Relaxed structures from a DFT study of interstitial H in amorphous InGaZnO4 of low density (4.75 g/cm³)

They can include metastable forms and reference structures, such as a clean host or a free molecule. Learned potentials proposed many of the starting structures, and made any amorphous part.

A periodic cell (Ga24HIn24O96Zn24, charge -1), relaxed in r2SCAN:
169
Lattice="13.8357 0 0 0 13.8357 0 0 0 13.8357" pbc="T T T"
O 8.575 8.567 0.176
O 5.292 11.442 0.223
O 6.951 5.218 0.272
O 13.273 10.257 0.278
In 2.89 7.346 0.415
O 11.763 7.891 0.594
Zn 1.38 10.519 0.578
O 10.229 11.265 0.676
O 0.876 7.502 0.821
O 3.069 9.563 0.767
Zn 8.707 4.587 0.86
Ga 8.66 10.275 1.005
O 9.773 6.113 1.29
In 11.515 9.802 1.361
O 8.76 2.787 1.532
Zn 8.048 13.403 1.634
Zn 5.785 5.557 1.69
O 13.29 5.394 1.777
O 4.12 6.645 1.887
O 7.603 11.424 1.946
Zn 11.584 6.257 1.995
Zn 8.557 7.544 1.986
Ga 5.782 11.784 1.952
O 6.093 13.593 2.159
O 9.593 9.265 2.5
Zn 0.649 6.676 2.621
O 1.249 10.846 2.564
O 7.047 6.701 2.726
O 4.782 4.353 3.064
O 8.813 0.383 3.233
Ga 8.499 2.252 3.216
O 4.641 11.213 3.228
O 12.091 10.421 3.256
Ga 3.822 5.858 3.548
Ga 2.846 10.939 3.472
O 6.707 2.295 3.61
Ga 13.816 9.973 3.561
Ga 6.011 0.596 3.758
O 0.157 8.152 3.78
O 11.218 6.751 3.856
O 2.1 6.198 4.122
O 4.455 1.328 4.354
Ga 5.12 3.134 4.416
O 3.143 9.335 4.352
In 10.342 10.092 4.365
Ga 6.607 6.949 4.469
O 9.248 3.075 4.739
O 6.503 8.74 4.766
Zn 4.931 9.838 4.811
O 2.43 12.254 4.765
Ga 8.648 13.267 4.807
Zn 9.691 6.915 4.886
O 8.83 11.452 4.907
O 4.914 6.384 4.994
Zn 12.643 7.175 4.973
Zn 3.31 0.08 5.245
O 6.85 13.564 5.225
O 1.764 1.31 5.325
O 12.533 2.159 5.29
O 8.077 6.012 5.263
In 1.758 8.232 5.379
O 0.391 10.164 5.402
O 13.379 13.052 5.466
O 3.632 3.759 5.624
O 9.338 8.726 5.623
Ga 8.112 4.206 5.687
O 9.993 0.172 5.83
Ga 0.023 0.997 5.766
Zn 10.586 2.038 5.766
O 6.33 3.804 5.828
Zn 1.679 5.317 5.848
Ga 0.986 11.887 5.808
In 7.633 10.005 5.917
O 0.356 6.786 6.159
O 11.325 10.823 6.161
O 5.811 10.957 6.196
Zn 12.85 3.733 6.336
Ga 2.4 2.63 6.425
In 11.51 12.806 6.449
O 11.761 8.042 6.579
Ga 5.953 12.712 6.668
O 0.936 3.781 6.781
In 4.955 5.109 6.769
Zn 12.78 9.739 6.769
O 11.761 5.168 6.947
O 4.36 13.548 6.909
O 2.581 8.795 7.241
O 2.951 5.767 7.425
O 8.744 4.084 7.458
O 0.173 0.966 7.629
O 11.055 2.564 7.627
O 1.155 11.721 7.606
In 10.048 8.654 7.723
O 5.579 6.878 7.816
In 12.937 6.796 7.884
O 2.959 1.925 8.024
O 8.009 9.609 7.987
Ga 10.552 4.285 8.073
O 7.114 12.748 8.127
H 2.566 5.345 8.215
O 8.912 7.028 8.362
In 3.689 7.577 8.438
O 13.547 9.057 8.426
Zn 1.494 9.938 8.382
O 11.827 13.477 8.421
Zn 12.459 1.718 8.546
O 5.259 3.903 8.564
In 7.291 3.609 8.843
In 0.228 13.11 8.848
In 3.58 13.763 8.807
In 7.033 7.866 8.907
O 10.84 10.176 9.054
Zn 7.957 11.127 9.129
Ga 3.854 2.941 9.273
O 13.764 5.539 9.322
O 3.839 11.657 9.26
In 0.527 3.503 9.365
O 11.611 7.521 9.491
Ga 7.672 13.711 9.581
O 7.405 1.695 9.661
O 10.72 4.794 9.808
Ga 12.302 9.255 9.831
O 5 8.6 9.881
In 11.101 12.127 9.851
O 1.913 13.452 10.03
O 2.536 3.932 10.05
O 2.663 6.823 10.069
Ga 4.921 10.469 10.077
O 13.22 11.698 10.119
O 9.046 12.56 10.06
O 4.508 1.442 10.166
In 9.292 6.313 10.299
O 1.832 9.689 10.29
O 7.657 4.928 10.352
O 6.663 10.753 10.504
In 12.419 6.066 10.843
O 7.79 7.782 10.864
In 2.337 11.625 10.988
Ga 6.085 1.507 11.098
Ga 1.756 8.03 11.099
O 6.569 13.567 11.149
Zn 3.017 5.299 11.374
O 4.985 5.83 11.636
Ga 4.876 7.644 11.586
O 12.364 9.5 11.622
O 4.233 10.99 11.789
O 0.215 7.271 11.854
O 11.367 12.553 11.909
O 10.514 6.398 11.987
In 6.737 4.684 12.184
In 13.099 11.364 12.25
O 3.209 8.195 12.319
Zn 7.61 9.003 12.322
In 6.328 11.886 12.298
O 6.541 2.584 12.443
O 12.663 4.698 12.445
Zn 10.789 4.411 12.54
O 9.118 3.747 12.848
O 5.7 8.777 12.809
O 1.272 11.642 12.751
O 8.092 10.955 12.908
In 9.607 12.434 12.879
O 2.28 5.497 13.154
Zn 13.208 8.442 13.194
Ga 4.331 9.947 13.37
Zn 8.322 2.082 13.528
Zn 10.089 7.359 13.553
O 8.502 0.137 13.684
In 0.276 5.614 13.667

A periodic cell (Ga24HIn24O96Zn24, charge -1), relaxed in HSE06:
169
Lattice="13.8357 0 0 0 13.8357 0 0 0 13.8357" pbc="T T T"
O 8.589 8.575 0.17
O 5.302 11.454 0.2
O 6.957 5.199 0.257
O 13.267 10.276 0.261
In 2.885 7.346 0.405
O 11.77 7.908 0.599
Zn 1.376 10.566 0.572
O 3.053 9.569 0.727
O 10.231 11.26 0.7
Zn 8.727 4.574 0.829
O 0.885 7.48 0.82
Ga 8.667 10.266 1.018
O 9.779 6.11 1.284
In 11.525 9.807 1.359
O 8.771 2.791 1.556
Zn 5.79 5.554 1.682
Zn 8.048 13.395 1.654
O 13.294 5.389 1.773
O 4.113 6.639 1.869
O 7.59 11.413 1.929
Ga 5.773 11.786 1.934
Zn 11.58 6.237 2.019
Zn 8.553 7.533 1.963
O 6.092 13.585 2.168
O 9.594 9.268 2.505
Zn 0.663 6.673 2.621
O 1.247 10.843 2.567
O 7.039 6.71 2.721
O 4.774 4.352 3.057
Ga 8.5 2.256 3.232
O 4.627 11.189 3.191
O 8.805 0.386 3.251
O 12.089 10.394 3.253
Ga 3.831 5.863 3.538
Ga 2.837 10.945 3.481
O 6.707 2.298 3.612
Ga 13.818 9.969 3.562
Ga 6.013 0.604 3.756
O 0.165 8.153 3.787
O 11.226 6.71 3.883
O 2.115 6.213 4.117
O 4.455 1.33 4.342
Ga 5.116 3.138 4.411
O 3.133 9.354 4.376
In 10.332 10.108 4.356
Ga 6.615 6.941 4.465
O 9.236 3.07 4.762
O 6.508 8.727 4.781
Zn 4.944 9.839 4.784
O 2.414 12.263 4.755
Ga 8.641 13.266 4.819
Zn 9.708 6.924 4.921
O 8.819 11.45 4.903
O 4.929 6.369 4.987
Zn 12.648 7.193 4.98
Zn 3.299 0.092 5.238
O 6.845 13.571 5.226
O 1.754 1.314 5.34
O 12.518 2.156 5.315
O 8.086 6.007 5.254
In 1.755 8.248 5.392
O 0.387 10.171 5.398
O 13.377 13.065 5.48
O 3.646 3.754 5.627
O 9.352 8.744 5.63
Ga 8.109 4.21 5.704
O 9.993 0.154 5.836
Ga 0.018 1.008 5.785
Zn 10.574 2.028 5.789
O 6.328 3.815 5.821
Zn 1.687 5.333 5.833
Ga 0.977 11.892 5.803
In 7.633 10 5.91
O 11.336 10.836 6.13
O 0.362 6.803 6.172
O 5.827 10.967 6.169
Zn 12.862 3.745 6.331
Ga 2.398 2.642 6.423
In 11.513 12.805 6.446
O 11.752 8.032 6.6
O 0.94 3.791 6.718
Ga 5.94 12.716 6.658
In 4.959 5.102 6.768
Zn 12.768 9.737 6.768
O 4.341 13.531 6.905
O 11.758 5.152 6.977
O 2.585 8.778 7.253
O 2.963 5.764 7.419
O 8.725 4.098 7.482
O 0.154 0.97 7.648
O 1.142 11.723 7.598
O 11.015 2.549 7.661
In 10.043 8.656 7.731
O 5.581 6.865 7.836
In 12.935 6.782 7.887
O 2.974 1.928 8.012
O 7.995 9.602 7.975
Ga 10.544 4.274 8.094
O 7.077 12.764 8.127
H 2.564 5.34 8.195
O 8.921 7.046 8.393
In 3.694 7.562 8.438
O 13.55 9.07 8.421
Zn 1.501 9.939 8.383
O 11.823 13.454 8.411
Zn 12.432 1.705 8.556
O 5.262 3.896 8.568
In 0.229 13.107 8.841
In 3.578 13.765 8.8
In 7.286 3.613 8.866
In 7.036 7.867 8.904
O 10.851 10.173 9.036
Zn 7.923 11.139 9.102
Ga 3.851 2.934 9.273
O 13.753 5.533 9.331
O 3.841 11.67 9.272
In 0.5 3.499 9.468
O 11.64 7.521 9.492
Ga 7.677 13.72 9.567
O 7.397 1.697 9.656
O 10.703 4.793 9.825
Ga 12.309 9.257 9.819
In 11.094 12.122 9.843
O 4.993 8.603 9.877
O 9.052 12.563 9.982
O 1.914 13.444 10.011
O 2.534 3.905 10.078
O 2.662 6.83 10.063
Ga 4.906 10.468 10.082
O 13.205 11.732 10.12
O 4.512 1.431 10.156
In 9.273 6.297 10.318
O 1.832 9.707 10.302
O 7.654 4.906 10.389
O 6.648 10.76 10.495
In 12.432 6.096 10.85
O 7.78 7.777 10.855
In 2.339 11.64 10.992
Ga 6.084 1.495 11.095
Ga 1.763 8.04 11.094
O 6.602 13.569 11.158
Zn 3.013 5.3 11.379
O 4.979 5.837 11.637
Ga 4.874 7.651 11.579
O 12.377 9.519 11.604
O 4.223 10.993 11.786
O 0.223 7.292 11.852
O 11.345 12.534 11.903
O 10.521 6.392 11.979
In 6.682 4.667 12.188
In 13.097 11.375 12.234
O 3.212 8.174 12.315
Zn 7.611 8.998 12.326
In 6.345 11.881 12.283
O 6.53 2.582 12.431
O 12.703 4.706 12.416
Zn 10.825 4.378 12.473
O 1.256 11.683 12.736
O 5.695 8.785 12.798
O 9.181 3.698 12.861
O 8.109 10.97 12.895
In 9.627 12.429 12.922
O 2.272 5.49 13.161
Zn 13.207 8.456 13.188
Ga 4.336 9.959 13.364
Zn 8.371 2.067 13.545
Zn 10.113 7.347 13.558
O 8.54 0.129 13.712
In 0.283 5.599 13.678
